Relaxed crystal structures

K2Cu4Fe2S5 (Cmmm), relaxed in r2SCAN:
{"group": "Cmmm", "cell": {"a": 5.362, "b": 32.602, "c": 5.387}, "sites": [["K", "4i", 0, 0.1416, 0], ["K", "4j", 0, 0.3585, 0.5], ["Cu", "16r", 0.2496, 0.0465, 0.2505], ["Fe", "8m", 0.25, 0.25, 0.2308], ["S", "2a", 0, 0, 0], ["S", "2c", 0.5, 0, 0.5], ["S", "4i", 0, 0.2969, 0], ["S", "4i", 0, 0.4137, 0], ["S", "4j", 0, 0.0869, 0.5], ["S", "4j", 0, 0.2104, 0.5]]}

K2Cu4Fe2S5 (I4/mmm), relaxed in PBEsol:
{"group": "I4/mmm", "cell": {"a": 3.696, "c": 31.465}, "sites": [["K", "4e", 0, 0, 0.1471], ["Fe", "4d", 0, 0.5, 0.25], ["Cu", "8g", 0, 0.5, 0.0487], ["S", "2a", 0, 0, 0], ["S", "4e", 0, 0, 0.4088], ["S", "4e", 0, 0, 0.2861]]}

Co3Cu3H2 (P-3m1), relaxed in r2SCAN:
{"group": "P-3m1", "cell": {"a": 2.54, "c": 12.845}, "sites": [["Co", "1a", 0, 0, 0], ["Co", "2d", "1/3", "2/3", 0.179], ["Cu", "2d", "1/3", "2/3", 0.6607], ["Cu", "1b", 0, 0, 0.5], ["H", "2d", "1/3", "2/3", 0.9119]]}

Ca2CuCoN2 (Pmmm), relaxed in r2SCAN:
{"group": "Pmmm", "cell": {"a": 3.539, "b": 3.694, "c": 6.899}, "sites": [["Co", "1a", 0, 0, 0], ["N", "1b", 0.5, 0, 0], ["Cu", "1c", 0, 0, 0.5], ["N", "1g", 0, 0.5, 0.5], ["Ca", "2t", 0.5, 0.5, 0.252]]}

MgCoCu (P-4m2), relaxed in r2SCAN:
{"group": "P-4m2", "cell": {"a": 4.853, "c": 6.976}, "sites": [["Mg", "1a", 0, 0, 0], ["Mg", "1c", 0.5, 0.5, 0.5], ["Mg", "2g", 0, 0.5, 0.2485], ["Co", "4k", 0.2505, 0.5, 0.8816], ["Cu", "4j", 0.2497, 0, 0.3726]]}

Co3Cu5 (P4/mmm), relaxed in PBEsol:
{"group": "P4/mmm", "cell": {"a": 2.482, "c": 14.253}, "sites": [["Co", "1a", 0, 0, 0], ["Co", "2h", 0.5, 0.5, 0.1181], ["Cu", "2g", 0, 0, 0.2448], ["Cu", "2h", 0.5, 0.5, 0.3725], ["Cu", "1b", 0, 0, 0.5]]}

Co3Cu5 (P4/nmm), relaxed in r2SCAN:
{"group": "P4/nmm", "origin": 2, "cell": {"a": 2.508, "c": 28.549}, "sites": [["Co", "2c", 0.25, 0.25, 0.0305], ["Co", "2c", 0.25, 0.25, 0.9089], ["Co", "2c", 0.25, 0.25, 0.1509], ["Cu", "2c", 0.25, 0.25, 0.785], ["Cu", "2c", 0.25, 0.25, 0.2783], ["Cu", "2c", 0.25, 0.25, 0.6583], ["Cu", "2c", 0.25, 0.25, 0.405], ["Cu", "2c", 0.25, 0.25, 0.5317]]}

Co3Cu5 (P-3m1), relaxed in r2SCAN:
{"group": "P-3m1", "cell": {"a": 2.507, "c": 49.356}, "sites": [["Co", "1a", 0, 0, 0], ["Co", "2d", "1/3", "2/3", 0.0409], ["Co", "2d", "1/3", "2/3", 0.9182], ["Co", "2c", 0, 0, 0.1229], ["Co", "2d", "1/3", "2/3", 0.1631], ["Cu", "2d", "1/3", "2/3", 0.7945], ["Cu", "2c", 0, 0, 0.2476], ["Cu", "2d", "1/3", "2/3", 0.2897], ["Cu", "2d", "1/3", "2/3", 0.6682], ["Cu", "2c", 0, 0, 0.3738], ["Cu", "2d", "1/3", "2/3", 0.4159], ["Cu", "2d", "1/3", "2/3", 0.5421], ["Cu", "1b", 0, 0, 0.5]]}
